Relaxed structures: Fm-3m ScN(100) on P-3m1 Tm2O2S(0001)

6 cells of ScN(100) on 5 of Tm2O2S(0001), with [01-1] along [1-100]; the film is strained by +0.8% and −3.0% in the plane and +0.7% along its normal. The learned potential PET-MAD placed the film on the substrate, for up to three pairs of terminations. DFT then relaxed up to 6 Å on each side of the interface, with the rest of the substrate held and the rest of the film rigid, and the same atoms of each slab alone.

The interface (60 N, 30 O, 15 S, 60 Sc and 30 Tm atoms), relaxed in r2SCAN+rVV10:
195
Lattice="0 6.418 0 -9.2636 -3.209 0 0 0 53.76" pbc="T T F"
O -5.559 -1.069 6.566
O -7.411 2.14 6.566
O -3.706 2.14 6.566
O -0.001 2.14 6.566
O -1.853 5.349 6.566
Tm -7.412 -2.139 7.187
Tm -5.56 1.07 7.187
Tm -1.854 1.07 7.187
Tm -3.707 4.279 7.187
Tm -0.002 4.279 7.187
S -7.412 0.001 9.087
S -3.707 0.001 9.087
S -0.001 0.001 9.087
S -5.559 3.21 9.087
S -1.854 3.21 9.087
Tm -5.56 -1.07 10.976
Tm -7.413 2.139 10.976
Tm -3.708 2.139 10.976
Tm -0.002 2.139 10.976
Tm -1.855 5.348 10.976
O -7.411 -2.139 11.596
O -5.558 1.07 11.596
O -1.853 1.07 11.596
O -3.705 4.279 11.596
O 0 4.279 11.596
O -5.558 -1.07 13.269
O -7.411 2.139 13.269
O -3.705 2.139 13.269
O 0 2.139 13.269
O -1.853 5.348 13.269
Tm -7.411 -2.139 13.834
Tm -5.558 1.07 13.834
Tm -1.853 1.07 13.834
Tm -3.705 4.279 13.834
Tm 0 4.279 13.834
S -7.411 0 15.669
S -3.705 0 15.669
S 0 0 15.669
S -5.558 3.209 15.669
S -1.853 3.209 15.669
Tm -5.558 -1.07 17.505
Tm -7.411 2.139 17.505
Tm -3.705 2.139 17.505
Tm 0 2.139 17.505
Tm -1.853 5.348 17.505
O -7.411 -2.139 18.07
O -5.558 1.07 18.07
O -1.853 1.07 18.07
O -3.705 4.279 18.07
O 0 4.279 18.07
O -5.555 -1.064 19.745
O -7.412 2.138 19.741
O -3.705 2.131 19.741
O 0.001 2.138 19.741
O -1.856 5.354 19.745
Tm -7.407 -2.139 20.307
Tm -5.562 1.075 20.309
Tm -1.849 1.075 20.308
Tm -3.705 4.273 20.307
Tm -0.004 4.279 20.308
S -7.41 0.002 22.144
S -0.001 0.001 22.146
S -5.555 3.214 22.132
S -1.856 3.214 22.131
S -3.706 -0.009 22.184
Tm -3.708 2.175 23.866
Tm -9.174 -1.041 23.954
Tm -7.505 2.169 23.965
Tm -5.503 -1.016 24.105
Tm -1.902 5.403 24.109
O -5.693 1.101 24.522
O -1.73 1.105 24.518
O -7.271 -2.179 24.551
O -3.701 4.202 24.567
O -0.136 4.235 24.552
Sc -6.839 -2.36 26.743
N -5.259 -0.787 26.692
Sc -0.54 4.056 26.743
N -2.121 5.631 26.693
N -8.391 -0.78 26.762
Sc -6.69 0.87 26.804
Sc -0.682 0.871 26.812
N -8.251 2.429 26.753
Sc -3.689 4.041 26.751
Sc -3.684 0.867 26.904
N -5.188 2.462 26.888
N -2.185 2.464 26.893
N -6.786 -2.35 29.031
Sc -8.323 -0.758 29.011
Sc -5.24 -0.783 29.034
N -6.769 0.838 29.005
N -3.688 0.825 29.017
N -0.606 0.836 29.005
Sc -8.316 2.449 29.011
Sc -5.236 2.477 29.037
Sc -2.14 2.478 29.039
N -0.589 4.069 29.033
Sc -2.137 5.634 29.035
N -3.688 4.081 29.061
N -8.324 -0.758 31.285
N -5.236 -0.754 31.286
Sc -6.774 0.847 31.286
Sc -3.688 0.847 31.293
Sc -0.602 0.847 31.287
N -5.231 2.448 31.296
N -2.145 2.448 31.297
N -8.315 2.452 31.284
Sc -6.784 4.057 31.288
Sc -3.688 4.057 31.292
Sc -0.592 4.057 31.288
N -2.14 5.664 31.286
Sc -8.32 -0.757 33.545
Sc -5.232 -0.757 33.545
N -6.776 0.848 33.545
N -3.688 0.848 33.545
N -0.6 0.848 33.545
Sc -8.32 2.452 33.545
Sc -5.232 2.452 33.545
Sc -2.144 2.452 33.545
N -6.776 4.057 33.545
N -3.688 4.057 33.545
N -0.6 4.057 33.545
Sc -2.144 5.661 33.545
N -8.32 -0.757 35.813
N -5.232 -0.757 35.813
Sc -6.776 0.848 35.813
Sc -3.688 0.848 35.813
Sc -0.6 0.848 35.813
N -8.32 2.452 35.813
N -5.232 2.452 35.813
N -2.144 2.452 35.813
Sc -6.776 4.057 35.813
Sc -3.688 4.057 35.813
Sc -0.6 4.057 35.813
N -2.144 5.661 35.813
Sc -8.32 -0.757 38.081
Sc -5.232 -0.757 38.081
N -6.776 0.848 38.081
N -3.688 0.848 38.081
N -0.6 0.848 38.081
Sc -8.32 2.452 38.081
Sc -5.232 2.452 38.081
Sc -2.144 2.452 38.081
N -6.776 4.057 38.081
N -3.688 4.057 38.081
N -0.6 4.057 38.081
Sc -2.144 5.661 38.081
N -8.32 -0.757 40.35
N -5.232 -0.757 40.35
Sc -6.776 0.848 40.35
Sc -3.688 0.848 40.35
Sc -0.6 0.848 40.35
N -8.32 2.452 40.35
N -5.232 2.452 40.35
N -2.144 2.452 40.35
Sc -6.776 4.057 40.35
Sc -3.688 4.057 40.35
Sc -0.6 4.057 40.35
N -2.144 5.661 40.35
Sc -8.32 -0.757 42.618
Sc -5.232 -0.757 42.618
N -6.776 0.848 42.618
N -3.688 0.848 42.618
N -0.6 0.848 42.618
Sc -8.32 2.452 42.618
Sc -5.232 2.452 42.618
Sc -2.144 2.452 42.618
N -6.776 4.057 42.618
N -3.688 4.057 42.618
N -0.6 4.057 42.618
Sc -2.144 5.661 42.618
Sc -6.774 0.847 44.845
Sc -3.686 0.847 44.845
Sc -0.598 0.847 44.845
Sc -6.774 4.056 44.845
Sc -3.686 4.056 44.845
Sc -0.598 4.056 44.845
N -8.321 -0.758 44.861
N -5.233 -0.758 44.861
N -8.321 2.451 44.861
N -5.233 2.451 44.861
N -2.145 2.451 44.861
N -2.145 5.66 44.861
Sc -8.32 -0.759 47.032
Sc -5.232 -0.759 47.032
Sc -8.32 2.45 47.032
Sc -5.232 2.45 47.032
Sc -2.144 2.45 47.032
Sc -2.144 5.659 47.032
N -6.776 0.847 47.058
N -3.688 0.847 47.058
N -0.6 0.847 47.058
N -6.776 4.056 47.058
N -3.688 4.056 47.058
N -0.6 4.056 47.058

The strained slab of Fm-3m ScN(100) alone (60 N and 60 Sc atoms), relaxed in r2SCAN+rVV10:
120
Lattice="0 6.418 0 -9.2636 -3.209 0 0 0 33.6" pbc="T T F"
N -8.321 -0.749 6.673
N -5.233 -0.749 6.673
Sc -6.777 0.855 6.678
Sc -3.689 0.855 6.678
Sc -0.601 0.855 6.678
N -8.321 2.46 6.673
N -5.233 2.46 6.673
N -2.145 2.46 6.673
Sc -6.777 4.064 6.678
Sc -3.689 4.064 6.678
Sc -0.601 4.064 6.678
N -2.145 5.669 6.673
Sc -8.321 -0.749 8.874
Sc -5.233 -0.75 8.874
N -6.777 0.855 8.867
N -3.689 0.855 8.868
N -0.601 0.855 8.867
Sc -8.321 2.459 8.874
Sc -5.233 2.459 8.874
Sc -2.145 2.46 8.874
N -6.777 4.064 8.867
N -3.689 4.064 8.867
N -0.601 4.064 8.867
Sc -2.145 5.669 8.874
N -8.321 -0.749 11.13
N -5.233 -0.749 11.13
Sc -6.777 0.855 11.13
Sc -3.689 0.855 11.13
Sc -0.601 0.855 11.13
N -8.321 2.46 11.13
N -5.233 2.46 11.13
N -2.145 2.46 11.13
Sc -6.777 4.064 11.13
Sc -3.689 4.064 11.13
Sc -0.601 4.064 11.13
N -2.145 5.669 11.13
Sc -8.32 -0.749 13.378
Sc -5.233 -0.749 13.378
N -6.777 0.855 13.378
N -3.689 0.855 13.378
N -0.601 0.855 13.378
Sc -8.32 2.46 13.378
Sc -5.233 2.46 13.378
Sc -2.145 2.46 13.378
N -6.777 4.064 13.378
N -3.689 4.064 13.378
N -0.601 4.064 13.378
Sc -2.145 5.669 13.378
N -8.32 -0.749 15.646
N -5.233 -0.749 15.646
Sc -6.777 0.855 15.646
Sc -3.689 0.855 15.646
Sc -0.601 0.855 15.646
N -8.32 2.46 15.646
N -5.233 2.46 15.646
N -2.145 2.46 15.646
Sc -6.777 4.064 15.646
Sc -3.689 4.064 15.646
Sc -0.601 4.064 15.646
N -2.145 5.669 15.646
Sc -8.32 -0.749 17.914
Sc -5.233 -0.749 17.914
N -6.777 0.855 17.914
N -3.689 0.855 17.914
N -0.601 0.855 17.914
Sc -8.32 2.46 17.914
Sc -5.233 2.46 17.914
Sc -2.145 2.46 17.914
N -6.777 4.064 17.914
N -3.689 4.064 17.914
N -0.601 4.064 17.914
Sc -2.145 5.669 17.914
N -8.32 -0.749 20.182
N -5.233 -0.749 20.182
Sc -6.777 0.855 20.182
Sc -3.689 0.855 20.182
Sc -0.601 0.855 20.182
N -8.32 2.46 20.182
N -5.233 2.46 20.182
N -2.145 2.46 20.182
Sc -6.777 4.064 20.182
Sc -3.689 4.064 20.182
Sc -0.601 4.064 20.182
N -2.145 5.669 20.182
Sc -8.32 -0.749 22.45
Sc -5.233 -0.749 22.45
N -6.777 0.855 22.45
N -3.689 0.855 22.45
N -0.601 0.855 22.45
Sc -8.32 2.46 22.45
Sc -5.233 2.46 22.45
Sc -2.145 2.46 22.45
N -6.777 4.064 22.45
N -3.689 4.064 22.45
N -0.601 4.064 22.45
Sc -2.145 5.669 22.45
N -8.322 -0.75 24.694
N -5.234 -0.75 24.694
Sc -6.774 0.855 24.677
Sc -3.687 0.855 24.677
Sc -0.599 0.855 24.677
N -8.322 2.459 24.694
N -5.234 2.459 24.694
N -2.146 2.459 24.694
Sc -6.774 4.064 24.677
Sc -3.687 4.064 24.677
Sc -0.599 4.064 24.677
N -2.146 5.668 24.694
Sc -8.32 -0.751 26.865
Sc -5.232 -0.751 26.865
N -6.777 0.854 26.89
N -3.689 0.854 26.89
N -0.601 0.854 26.89
Sc -8.32 2.458 26.865
Sc -5.232 2.458 26.865
Sc -2.145 2.458 26.865
N -6.777 4.063 26.89
N -3.689 4.063 26.89
N -0.601 4.063 26.89
Sc -2.145 5.667 26.865
